Relaxed structures from a DFT study of C on N's site next to O on N's site in AlN (P63mc)

They can include metastable forms, forms that only their symmetry keeps from distorting, and reference structures, such as a clean host or a free molecule. Many lattices were held, and may come from another functional. Learned potentials proposed many of the starting structures, and made any amorphous part.

A supercell with the defect (80 Al, 1 C, 78 N and 1 O atoms), relaxed in r2SCAN:
160
Lattice="-12.4285 0 0 6.2142 -5.3817 9.9579 -1.5536 13.4542 0" pbc="T T T"
Al -12.427 1.792 0
Al -9.321 1.792 0.001
Al -6.216 1.796 0.007
Al -3.106 1.795 0.004
Al -7.769 4.484 0.002
Al -4.662 4.483 0.002
Al -7.768 9.865 0.002
Al -12.428 12.556 0.002
Al -9.322 12.557 0.005
O -0.03 7.192 1.841
N -10.873 -0.907 1.901
N -7.771 -0.903 1.904
N -4.66 -0.894 1.895
N -1.553 -0.902 1.89
N -9.322 1.789 1.899
N -6.217 1.795 1.906
N -3.103 1.799 1.904
N 0.003 1.79 1.898
N -10.879 4.475 1.862
N -7.771 4.487 1.902
N -4.656 4.486 1.903
N -1.536 4.498 1.897
N -9.316 7.183 1.861
N -6.211 7.176 1.895
N -3.093 7.178 1.894
N -10.879 9.842 1.896
N -1.55 9.849 1.894
N -7.769 9.866 1.899
N -4.661 9.867 1.889
Al -10.874 0.891 2.492
Al -7.769 0.894 2.495
Al -4.66 0.899 2.489
Al -1.551 0.893 2.486
Al -9.324 3.583 2.497
Al -6.217 3.59 2.496
Al -3.103 3.589 2.494
Al 0.013 3.581 2.5
Al -10.802 6.236 2.522
Al -7.767 6.283 2.496
Al -4.664 6.28 2.491
Al -1.592 6.258 2.511
Al -9.312 8.96 2.502
Al -6.214 8.971 2.486
Al -3.116 8.974 2.49
Al -0.002 9.012 2.512
Al -10.874 11.653 2.494
Al -7.764 11.66 2.489
Al -4.662 11.661 2.483
Al -1.557 11.66 2.485
N -9.323 -1.805 4.39
N -6.206 -1.787 4.389
N -3.109 -1.793 4.385
N -0.006 -1.793 4.384
N -7.764 0.886 4.395
N -4.659 0.903 4.391
N -1.558 0.889 4.386
N 1.554 0.883 4.391
N -9.314 3.557 4.392
N -6.215 3.59 4.395
N -3.102 3.595 4.391
N -0.011 3.554 4.39
N -7.741 6.286 4.39
N -4.659 6.283 4.387
N -1.578 6.295 4.377
C 1.537 6.287 4.398
N -9.3 8.994 4.391
N -6.209 8.973 4.387
N -3.115 8.975 4.387
N -0.027 8.984 4.379
Al -7.767 -0.907 4.977
Al -4.658 -0.892 4.976
Al -1.558 -0.899 4.975
Al 1.552 -0.907 4.978
Al -9.32 1.781 4.981
Al -6.217 1.795 4.978
Al -3.103 1.798 4.974
Al -0.003 1.779 4.979
Al -7.781 4.492 4.975
Al -4.661 4.489 4.976
Al -1.537 4.49 4.976
Al 1.549 4.479 4.987
Al -9.32 7.18 4.988
Al -6.209 7.18 4.981
Al -3.118 7.184 4.984
Al -0.007 7.179 5.006
Al 1.557 9.848 4.98
Al -7.759 9.874 4.98
Al -4.664 9.87 4.979
Al -1.567 9.875 4.984
N -6.208 -3.585 6.88
N -3.107 -3.589 6.878
N -0.005 -3.583 6.882
N 3.104 -3.593 6.881
N -7.768 -0.903 6.879
N -4.658 -0.895 6.879
N -1.554 -0.9 6.874
N 1.552 -0.903 6.88
N -6.215 1.793 6.888
N -3.105 1.795 6.877
N -0.001 1.785 6.879
N 3.109 1.783 6.885
N -7.769 4.485 6.882
N -4.661 4.487 6.878
N -1.55 4.49 6.876
N 1.553 4.456 6.905
N -9.299 7.188 6.906
N -6.208 7.176 6.883
N -3.112 7.177 6.882
N -0.029 7.193 6.914
Al 1.552 6.279 7.419
Al -6.212 -1.797 7.463
Al -3.104 -1.797 7.463
Al -0.003 -1.793 7.471
Al 3.105 -1.8 7.467
Al -7.772 0.888 7.46
Al -4.655 0.897 7.457
Al -1.552 0.892 7.462
Al 1.551 0.892 7.467
Al -6.216 3.595 7.456
Al -3.103 3.593 7.458
Al -0.001 3.581 7.47
Al 3.105 3.582 7.468
Al -7.764 6.282 7.471
Al -4.661 6.281 7.471
Al -1.559 6.281 7.481
Al -6.213 8.969 7.469
Al -3.108 8.97 7.472
Al -0.006 8.974 7.483
Al 3.111 8.971 7.473
N 1.552 6.279 9.349
N -4.659 -4.486 9.37
N -1.553 -4.486 9.372
N 1.552 -4.476 9.381
N 4.661 -4.478 9.374
N -6.215 -1.796 9.36
N -3.103 -1.797 9.36
N -0.001 -1.793 9.372
N 3.109 -1.791 9.371
N -4.664 0.899 9.371
N -1.552 0.891 9.359
N 1.554 0.895 9.369
N 4.663 0.895 9.376
N -6.213 3.585 9.374
N -3.107 3.591 9.356
N -0.006 3.583 9.371
N 3.111 3.584 9.371
N -7.762 6.275 9.374
N -4.66 6.276 9.373
N -1.56 6.277 9.379
Al -4.658 -0.909 9.94
Al -6.216 1.795 9.873
Al -3.096 1.799 9.938
Al 1.55 4.489 9.94
Al 0.003 7.175 9.947
Al 3.102 7.174 9.942
Al 4.665 -0.906 9.953
Al -0.002 1.792 9.955
Al 3.101 1.796 9.951
Al -4.653 4.484 9.951
Al 4.655 4.486 9.951
